Relaxed structures: amorphous Si81B19 oxynitride with 68% N

A learned potential made each cell by melting and quenching, and DFT then relaxed it at 0 K.

A cell of the glass, with its volume free (B8N40O20Si34), relaxed in r2SCAN+rVV10:
102
Lattice="10.7061 0 0 0 10.7061 0 0 0 10.7061" pbc="T T T"
Si 4.766 4.256 0.042
N 1.816 5.779 0.099
B 3.092 6.491 0.24
Si 1.786 4.055 0.315
O 0.64 8.278 0.299
O 9.755 6.031 0.444
Si 4.62 9.715 0.377
O 10.004 2.24 0.548
N 2.911 10.254 0.48
N 7.003 6.746 0.574
N 7.932 3.986 0.938
O 3.074 7.736 0.87
Si 8.202 5.777 1.009
Si 1.93 8.909 1.042
N 5.005 4.214 1.783
O 5.336 9.395 1.774
N 1.284 3.594 1.878
Si 0.021 2.424 2.004
O 0.39 0.905 2.385
Si 8.273 3.857 2.588
O 1.42 9.192 2.551
N 8.329 5.581 2.71
O 2.78 5.39 2.924
O 4.522 1.728 2.989
Si 4.395 5.449 3.026
Si 5.385 3.112 3.099
N 9.738 3.179 3.131
Si 1.362 4.712 3.256
O 0.298 5.981 3.257
Si 5.241 8.769 3.263
N 7.107 2.8 3.372
Si 1.07 10.552 3.395
B 3.916 0.615 3.527
N 4.485 7.195 3.52
Si 9.471 6.127 3.811
O 6.72 8.596 3.878
N 2.525 0.462 3.958
N 4.586 10.122 4.073
N 4.973 4.308 4.237
N 9.057 7.677 4.433
Si 7.635 1.886 4.684
N 0.047 10.152 4.719
N 1.086 3.932 4.792
B 3.76 7.146 4.827
Si 10.101 3.456 4.899
N 9.167 4.916 5.028
Si 7.416 7.718 5.002
Si 3.227 9.966 5.077
O 6.865 6.175 5.237
N 9.227 1.902 5.275
N 6.416 1.083 5.413
Si 9.813 8.855 5.392
B 4.718 4.829 5.545
N 3.156 8.3 5.515
N 3.781 5.926 5.556
Si 10.004 0.505 5.912
Si 7.916 5.25 6.083
N 8.814 10.065 6.275
O 2.914 0.095 6.449
Si 1.138 4.451 6.499
B 6.074 1.35 6.63
O 10.429 8.034 6.601
N 7.316 8.277 6.633
N 10.418 3.583 6.831
N 1.501 6.069 6.891
N 7.536 3.792 6.988
N 4.926 4.534 6.968
O 0.382 0.662 7.136
B 7.735 9.604 7.101
Si 3.281 5.504 7.169
Si 3.314 8.292 7.263
O 8.334 6.172 7.377
N 2.472 3.886 7.474
O 4.625 9.216 7.495
B 7.377 7.149 7.609
Si 0.792 7.44 7.611
Si 1.793 10.659 7.621
Si 9.066 3.57 7.713
N 5.84 1.845 7.875
Si 5.983 3.627 7.877
N 1.837 8.913 7.922
O 3.615 6.879 8.036
N 6.974 10.082 8.314
Si 5.803 8.78 8.514
N 6.393 7.168 8.577
N 2.345 1.147 8.814
Si 2.207 2.909 8.807
O 0.042 6.938 8.949
Si 6.341 0.765 9.169
N 9.015 3.236 9.309
N 6.093 3.859 9.618
N 0.831 3.346 9.764
N 5.129 8.547 10.047
B 10.214 2.913 10.085
N 4.956 0.482 10.163
Si 3.309 0.909 10.185
O 7.34 1.509 10.219
Si 5.8 6.955 10.23
Si 7.555 3.132 10.282
N 3.288 3.199 10.321
N 4.359 5.916 10.522
Si 0.347 6.736 10.518

A cell of the glass, with its volume free (B8N40O18Si33), relaxed in r2SCAN+rVV10:
99
Lattice="10.4156 0 0 0 10.4156 0 0 0 10.4156" pbc="T T T"
N 3.173 0.044 0.843
N 8.149 3.672 0.83
Si 1.731 4.988 0.92
Si 3.996 7.043 0.896
O 6.736 9.348 0.88
Si 7.159 5.121 1.014
N 2.507 7.922 1.01
Si 6.306 0.52 1.14
O 4.069 2.828 1.067
O 7.735 1.309 1.268
O 0.789 6.254 1.295
O 3.37 5.594 1.422
B 2.522 0.638 1.794
B 7.922 2.564 1.754
O 5.242 7.538 1.762
N 7.757 6.565 1.929
B 1.529 7.277 1.936
Si 6.814 8.035 1.895
N 2.052 3.822 2.002
N 5.805 4.611 1.986
Si 3.956 4.111 2.05
N 5.758 0.72 2.776
N 1.775 1.179 2.779
O 10.207 2.627 2.939
Si 1.374 2.82 3.093
N 7.768 2.754 3.203
N 1.413 7.326 3.384
N 7.221 8.713 3.436
N 9.753 9.958 3.412
N 9.563 5.111 3.537
Si 8.213 6.196 3.581
N 4.165 4.138 3.731
Si 5.877 4.364 3.708
Si 0.769 0.172 3.866
Si 9.199 3.455 3.882
Si 5.965 9.8 3.859
Si 6.561 1.753 3.988
Si 0.246 6.286 4.21
O 4.744 8.798 4.178
Si 8.747 9.007 4.255
B 2.137 8.226 4.39
N 6.9 5.547 4.499
N 2.097 9.613 4.452
N 1.766 3.525 4.649
N 9.248 7.3 4.584
O 6.002 3.044 4.795
Si 3.416 3.252 4.983
N 6.535 0.434 5.104
O 3.567 1.598 5.147
N 0.878 1.061 5.339
N 9.592 3.282 5.53
N 2.811 7.583 5.532
Si 2.453 0.479 5.668
Si 4.405 8.185 5.65
N 0.782 5.8 5.814
Si 0.723 4.095 5.899
O 8.549 9.095 5.944
O 5.45 7.059 6.123
Si 6.646 5.979 6.161
Si 10.334 1.961 6.369
O 3.929 3.901 6.375
Si 9.184 7.675 6.509
N 4.577 9.572 6.646
Si 5.892 0.307 6.673
Si 1.763 6.928 6.727
N 8.029 6.549 7.131
O 9.521 0.887 7.178
N 0.905 3.126 7.328
N 6.337 4.737 7.308
N 0.383 7.956 7.341
N 2.528 0.155 7.361
N 5.586 1.868 7.439
Si 5.117 3.511 7.43
B 3.552 9.616 7.695
N 2.925 6.393 7.865
N 6.926 10.244 7.956
Si 8.54 0.236 8.261
Si 7.573 5.35 8.37
B 0.266 9 8.421
B 1.957 0.526 8.655
O 8.768 4.301 8.665
B 3.651 7.341 8.734
O 9.348 9.298 8.695
Si 6.458 1.275 8.817
N 3.542 8.77 8.883
Si 1.327 3.079 9.009
N 4.386 3.719 8.975
Si 3.423 5.159 9.026
N 8.084 1.676 9.156
N 2.45 1.784 9.286
N 1.203 9.829 9.288
N 1.929 4.575 9.696
N 4.272 6.518 9.733
Si 8.845 3.078 9.757
O 0.007 2.743 9.914
O 7.029 5.718 9.886
Si 4.017 2.254 9.975
N 5.442 1.201 10.16
Si 2.526 9.25 10.3

A cell of the glass, with its volume free (B7N39O18Si33), relaxed in r2SCAN+rVV10:
97
Lattice="10.262 0 0 0 10.262 0 0 0 10.262" pbc="T T T"
N 7.188 5.762 0.077
N 4.432 9.716 0.09
Si 7.728 2.073 0.21
Si 2.258 1.971 0.267
O 6.328 1.106 0.445
O 9.861 4.78 0.409
O 0.326 9.161 0.528
N 8.89 0.863 0.563
N 2.29 3.696 0.674
Si 2.777 7.271 0.724
Si 8.369 5.011 1.014
O 4.033 6.304 1.147
Si 3.707 4.649 1.153
N 7.831 3.398 1.344
O 1.689 6.217 1.335
O 6.904 8.226 1.359
O 2.6 0.943 1.506
Si 3.608 9.887 1.557
N 2.512 8.61 1.82
Si 8.876 0.575 2.149
Si 5.951 0.955 2.105
O 5.059 2.308 2.061
Si 0.805 8.963 2.055
N 8.366 6.137 2.349
Si 7.08 7.285 2.686
N 0.195 7.562 2.792
N 4.877 10.04 2.77
N 10.224 0.005 2.91
N 7.486 1.262 2.911
B 4.107 2.756 2.935
N 3.976 4.213 2.851
Si 7.768 3.05 3.01
Si 1.29 6.272 2.958
B 9.131 7.191 3.013
O 0.871 4.73 3.144
O 5.707 6.912 3.405
N 6.725 4.12 3.834
N 8.18 8.014 3.791
O 3.71 1.956 3.953
O 1.096 2.121 4.131
N 9.087 3.479 4.096
Si 5.076 4.484 4.184
B 4.631 9.854 4.223
Si 0.539 3.638 4.316
Si 0.617 0.599 4.401
N 1.916 6.788 4.535
O 1.794 9.76 4.494
N 4.032 8.56 4.664
Si 5.185 7.349 4.934
B 4.608 1.914 5.05
Si 7.942 4.328 5.056
Si 2.423 8.397 5.134
N 5.07 0.538 5.273
N 4.786 5.733 5.374
N 4.922 3.259 5.477
Si 7.942 7.701 5.469
B 1.742 5.845 5.61
O 9.933 0.631 5.701
N 1.284 4.415 5.662
N 7.978 5.955 5.719
N 6.353 8.287 5.842
O 8.958 8.585 6.407
Si 5.98 9.914 6.523
N 7.812 3.569 6.618
Si 4.815 4.539 6.642
O 2.153 8.627 6.738
N 7.446 0.584 6.862
Si 9.049 10.176 6.882
N 2.126 6.14 6.972
Si 1.932 4.49 7.31
Si 7.673 5.167 7.263
Si 7.323 2.188 7.615
N 3.528 3.984 7.629
N 6.029 5.086 7.793
Si 1.88 7.503 7.913
N 5.043 9.724 7.981
O 8.826 5.792 8.197
N 5.724 2.156 8.338
N 9.804 0.123 8.443
O 0.93 4.309 8.533
B 9.285 6.994 8.636
N 0.327 7.59 8.555
Si 4.379 3.144 8.866
N 8.417 2.285 8.953
Si 4.49 8.523 9.121
Si 4.907 0.74 9.188
N 5.622 7.302 9.323
N 2.931 7.699 9.283
B 9.657 1.337 9.42
N 3.546 1.778 9.428
Si 5.752 5.56 9.432
N 8.472 7.988 9.374
Si 9.891 8.959 9.355
N 0.637 2.095 9.941
Si 0.765 3.82 10.076
N 4.772 4.319 10.079
Si 7.094 7.48 10.165

A cell of the glass, with its volume free (B8N40O20Si34), relaxed in r2SCAN+rVV10:
102
Lattice="10.8567 0 0 0 10.8567 0 0 0 10.8567" pbc="T T T"
N 6.818 4.767 0.105
N 2.563 7.67 0.125
Si 3.872 8.822 0.112
Si 4.566 0.563 0.292
N 3.159 10.364 0.326
Si 7.449 10.219 0.432
N 9.777 2.037 0.525
B 7.996 5.415 0.614
N 7.53 8.522 0.789
Si 1.561 10.48 0.877
Si 0.589 2.305 0.952
N 4.634 3.471 1.219
O 0.543 6.382 1.54
O 0.647 3.813 1.557
Si 1.704 7.669 1.631
N 7.718 0.385 1.65
O 1.101 9.149 1.727
N 1.242 0.982 1.832
O 8.035 6.186 1.778
N 4.498 8.738 1.804
Si 8.796 1.547 1.866
N 4.663 0.78 2.031
Si 7.757 7.709 2.299
Si 4.529 2.432 2.409
Si 0.619 4.987 2.689
B 5.097 7.648 2.656
O 4.433 6.473 2.942
Si 4.129 10.153 2.884
O 9.109 8.379 2.981
O 2.134 7.424 3.167
N 9.059 2.171 3.326
N 2.18 4.842 3.447
N 6.387 7.801 3.379
Si 1.147 0.642 3.523
O 10.67 10.516 3.677
Si 10.238 3.137 3.837
N 10.288 4.77 3.791
Si 3.069 6.238 3.8
N 2.639 10.66 3.883
N 3.96 2.75 3.957
N 0.909 2.299 4.072
Si 10.015 9.099 4.078
Si 2.314 3.329 4.269
N 4.709 9.49 4.387
Si 5.918 8.458 4.968
O 3.329 6.435 5.379
Si 3.524 10.263 5.364
N 10.256 8.433 5.508
O 7.29 9.08 5.542
Si 4.148 2.412 5.674
N 2.642 3.136 5.924
N 4.294 0.772 6.004
O 7.075 0.802 5.994
O 0.691 10.743 6.374
O 5.215 7.98 6.478
Si 10.408 9.513 6.741
Si 7.408 10.208 6.695
N 3.01 9.421 6.804
Si 5.731 1.056 6.915
N 5.339 2.745 6.937
Si 3.2 5.869 6.91
O 1.772 5.072 6.988
B 2.209 3.755 7.096
O 4.491 4.933 7.219
N 8.915 10.053 7.371
Si 1.699 10.237 7.574
N 8.789 5.615 7.716
Si 4.094 8.358 7.68
B 5.139 3.857 7.838
N 6.158 10.536 7.925
B 8.092 6.625 8.2
N 3.161 6.991 8.202
N 0.455 9.211 8.243
N 2.428 3.304 8.413
O 2.252 0.548 8.516
B 8.922 10.675 8.67
O 9.378 1.064 8.767
N 7.482 7.568 8.91
N 10.452 3.523 8.982
Si 9.117 4.604 8.969
N 5.535 3.873 9.227
B 5.607 10.004 9.184
Si 2.656 1.874 9.33
N 8.035 3.27 9.285
N 4.609 8.965 9.275
Si 1.16 3.859 9.459
Si 9.396 2.36 9.721
B 6.862 3.882 9.767
Si 2.727 6.403 9.805
Si 10.584 9.293 9.769
N 1.205 5.543 9.922
N 8.77 9.88 9.897
O 4.128 1.604 9.97
Si 8.363 8.126 10.18
N 10.126 7.802 10.425
N 1.562 2.488 10.471
O 3.924 5.564 10.503
O 0.509 10.464 10.525
N 5.95 10.615 10.49
N 9.233 5.331 10.645
Si 10.671 6.218 10.745
Si 5.084 4.467 10.821
